Relaxed structures: Im-3m Li(100) on P63/mmc VP(10-10)

8 cells of Li(100) on 5 of VP(10-10), with [001] along [1-21-3]; the film is strained by +1.0% and −0.3% in the plane and −0.4% along its normal. The learned potential PET-MAD placed the film on the substrate, for up to three pairs of terminations. DFT then relaxed up to 6 Å on each side of the interface, with the rest of the substrate held and the rest of the film rigid, and the same atoms of each slab alone.

The interface (Li56P50V50), relaxed in r2SCAN+rVV10:
156
Lattice="3.1373 6.1953 0 -12.5491 6.1953 0 0 0 38.4" pbc="T T F"
P -1.572 1.548 7.274
P -10.984 7.743 7.274
P -7.847 7.743 7.274
P -4.709 7.743 7.274
P -1.572 7.743 7.274
V -0.005 0.105 8.34
V -3.141 2.99 8.341
V -0.004 2.99 8.341
V -9.416 6.3 8.34
V -6.279 6.3 8.34
V -3.142 6.3 8.34
V -0.005 6.3 8.34
V -9.415 9.186 8.341
V -6.278 9.186 8.341
V -3.141 9.186 8.341
P -7.845 4.646 9.021
P -4.708 4.646 9.021
P -1.57 4.646 9.021
P 1.567 4.646 9.021
P -7.845 10.842 9.021
P -3.137 1.548 10.105
P 0 1.548 10.105
P -9.412 7.743 10.105
P -6.274 7.743 10.105
P -3.137 7.743 10.105
V -4.707 3.119 10.938
V -1.57 3.119 10.938
V 1.567 3.119 10.938
V -10.982 6.171 10.937
V -7.845 6.171 10.937
V -4.708 6.171 10.937
V -1.571 6.171 10.937
V 1.567 6.171 10.937
V -7.845 9.315 10.938
V -4.707 9.315 10.938
P -9.412 4.647 11.84
P -6.275 4.646 11.84
P -3.138 4.646 11.84
P -0.001 4.646 11.84
P -9.412 10.842 11.84
P -1.569 1.549 12.733
P -10.98 7.744 12.733
P -7.843 7.744 12.733
P -4.706 7.744 12.733
P -1.569 7.744 12.733
V 0 0 13.639
V -6.274 3.098 13.639
V -3.137 3.098 13.639
V 0 3.098 13.639
V -9.412 6.195 13.639
V -6.274 6.195 13.639
V -3.137 6.195 13.639
V 0 6.195 13.639
V -9.412 9.293 13.639
V -6.274 9.293 13.639
P -7.843 4.646 14.544
P -4.706 4.646 14.544
P -1.569 4.646 14.544
P 1.569 4.646 14.544
P -7.843 10.842 14.544
P 0.001 1.548 15.436
P -9.402 7.743 15.438
P -6.27 7.746 15.444
P -3.141 7.745 15.444
P -0.008 7.746 15.44
V -1.573 3.083 16.336
V -10.971 6.21 16.34
V 1.568 6.22 16.341
V -10.979 9.28 16.332
V -7.841 9.285 16.346
V -4.717 3.079 16.354
V -7.83 6.207 16.351
V -4.704 6.207 16.355
V -1.569 6.21 16.352
V -4.703 9.28 16.356
P -6.271 4.631 17.23
P -3.143 4.622 17.193
P 0.002 4.642 17.189
P -6.267 10.837 17.213
P -9.414 10.853 17.19
P -1.584 1.59 18.219
P -10.978 7.743 18.197
P -1.573 7.745 18.241
P -7.825 7.775 18.23
P -4.679 7.754 18.239
V 0.033 3.158 18.928
V -3.118 6.089 18.902
V 0.042 6.137 18.919
V -9.394 6.154 18.922
V -6.285 6.162 18.916
V 3.1 6.156 18.928
V -9.406 9.362 18.92
V -6.265 3.16 19.045
V -3.206 3.189 19.007
V -6.23 9.375 18.993
P -7.821 4.719 20.071
P -1.495 4.662 20.104
P 1.563 4.652 20.077
P -4.731 4.753 20.121
P -7.885 10.88 20.13
Li -1.669 1.868 20.725
Li -1.613 7.176 20.746
Li -10.971 7.64 20.654
Li -4.609 7.323 20.755
Li -7.738 7.904 20.837
Li -9.359 5.661 21.684
Li -9.613 9.679 21.66
Li -9.489 12.174 21.787
Li -5.007 3.053 21.909
Li -6.354 5.595 21.942
Li 0.336 5.883 21.911
Li 0.037 3.341 22.038
Li -3.027 4.945 21.979
Li -4.916 9.48 22.087
Li -7.755 10.481 23.438
Li -9.612 7.69 23.544
Li -2.61 2.269 23.99
Li -3.691 7.248 24.002
Li -6.673 7.958 24.039
Li 0.311 0.976 24.328
Li 1.931 4.212 24.381
Li -1.018 5.466 24.445
Li -5.492 4.117 24.524
Li -8.381 5.264 24.511
Li -0.102 3.192 26.275
Li -3.239 4.741 26.275
Li -6.376 6.29 26.275
Li 1.467 6.29 26.275
Li -9.514 7.839 26.275
Li -1.671 7.839 26.275
Li -4.808 9.388 26.275
Li -7.945 10.936 26.275
Li -2.456 2.42 27.953
Li -5.593 3.968 27.953
Li -8.73 5.517 27.953
Li -0.887 5.517 27.953
Li -11.867 7.066 27.953
Li -4.024 7.066 27.953
Li -7.162 8.615 27.953
Li -10.299 10.164 27.953
Li -0.101 3.198 29.618
Li -3.239 4.747 29.618
Li -6.376 6.295 29.618
Li 1.467 6.295 29.618
Li -9.513 7.844 29.618
Li -1.67 7.844 29.618
Li -4.807 9.393 29.618
Li -7.945 10.942 29.618
Li -2.456 2.423 31.46
Li -5.593 3.972 31.46
Li -8.73 5.521 31.46
Li -0.887 5.521 31.46
Li -11.867 7.069 31.46
Li -4.024 7.069 31.46
Li -7.161 8.618 31.46
Li -10.299 10.167 31.46

The strained slab of Im-3m Li(100) alone (Li56), relaxed in r2SCAN+rVV10:
56
Lattice="3.1373 6.1953 0 -12.5491 6.1953 0 0 0 24" pbc="T T F"
Li -2.442 2.434 6.602
Li -5.579 3.982 6.602
Li -8.716 5.531 6.602
Li -0.873 5.531 6.602
Li -11.853 7.08 6.602
Li -4.01 7.08 6.602
Li -7.147 8.629 6.602
Li -10.285 10.178 6.602
Li -0.089 3.207 8.48
Li -3.226 4.756 8.48
Li -6.363 6.305 8.48
Li 1.48 6.305 8.48
Li -9.5 7.853 8.48
Li -1.657 7.853 8.48
Li -4.794 9.402 8.48
Li -7.932 10.951 8.48
Li -2.441 2.431 10.262
Li -5.579 3.98 10.262
Li -8.716 5.529 10.262
Li -0.873 5.529 10.262
Li -11.853 7.078 10.262
Li -4.01 7.078 10.262
Li -7.147 8.627 10.262
Li -10.285 10.176 10.262
Li -0.088 3.205 12.001
Li -3.225 4.753 12.001
Li -6.363 6.302 12.001
Li 1.48 6.302 12.001
Li -9.5 7.851 12.001
Li -1.657 7.851 12.001
Li -4.794 9.4 12.001
Li -7.931 10.949 12.001
Li -2.442 2.432 13.679
Li -5.579 3.981 13.679
Li -8.716 5.53 13.679
Li -0.873 5.53 13.679
Li -11.854 7.078 13.679
Li -4.011 7.078 13.679
Li -7.148 8.627 13.679
Li -10.285 10.176 13.679
Li -0.088 3.21 15.345
Li -3.225 4.759 15.345
Li -6.362 6.308 15.345
Li 1.481 6.308 15.345
Li -9.499 7.856 15.345
Li -1.656 7.856 15.345
Li -4.794 9.405 15.345
Li -7.931 10.954 15.345
Li -2.442 2.435 17.187
Li -5.579 3.984 17.187
Li -8.716 5.533 17.187
Li -0.873 5.533 17.187
Li -11.854 7.082 17.187
Li -4.011 7.082 17.187
Li -7.148 8.631 17.187
Li -10.285 10.179 17.187
